Relaxed crystal structures

SrLu2Se4 (Pnma), relaxed in r2SCAN+rVV10:
{"group": "Pnma", "cell": {"a": 12.436, "b": 4.055, "c": 14.677}, "sites": [["Sr", "4c", 0.2396, 0.25, 0.1665], ["Lu", "4c", 0.06, 0.25, 0.3891], ["Lu", "4c", 0.0836, 0.25, 0.9027], ["Se", "4c", 0.0912, 0.25, 0.5761], ["Se", "4c", 0.2957, 0.25, 0.8327], ["Se", "4c", 0.3725, 0.25, 0.5305], ["Se", "4c", 0.4715, 0.25, 0.2845]]}

PbLu2S4 (Pnma), relaxed in r2SCAN+rVV10:
{"group": "Pnma", "cell": {"a": 11.982, "b": 3.882, "c": 14.038}, "sites": [["Pb", "4c", 0.2487, 0.25, 0.1669], ["Lu", "4c", 0.0603, 0.25, 0.3864], ["Lu", "4c", 0.0857, 0.25, 0.9037], ["S", "4c", 0.0893, 0.25, 0.5737], ["S", "4c", 0.297, 0.25, 0.8345], ["S", "4c", 0.3754, 0.25, 0.532], ["S", "4c", 0.4636, 0.25, 0.2832]]}

SrLu2S4 (Pnma), relaxed in r2SCAN+rVV10:
{"group": "Pnma", "cell": {"a": 11.875, "b": 3.9, "c": 14.064}, "sites": [["Sr", "4c", 0.2409, 0.25, 0.1636], ["Lu", "4c", 0.0637, 0.25, 0.3897], ["Lu", "4c", 0.0821, 0.25, 0.9005], ["S", "4c", 0.0876, 0.25, 0.5769], ["S", "4c", 0.2943, 0.25, 0.8315], ["S", "4c", 0.3729, 0.25, 0.5279], ["S", "4c", 0.4743, 0.25, 0.2841]]}

PbSc2Te4 (Pnma), relaxed in r2SCAN+rVV10:
{"group": "Pnma", "cell": {"a": 13.354, "b": 4.187, "c": 15.269}, "sites": [["Pb", "4c", 0.2585, 0.25, 0.183], ["Sc", "4c", 0.0541, 0.25, 0.3847], ["Sc", "4c", 0.0853, 0.25, 0.9131], ["Te", "4c", 0.0925, 0.25, 0.5715], ["Te", "4c", 0.2964, 0.25, 0.8433], ["Te", "4c", 0.3752, 0.25, 0.5393], ["Te", "4c", 0.4623, 0.25, 0.2868]]}
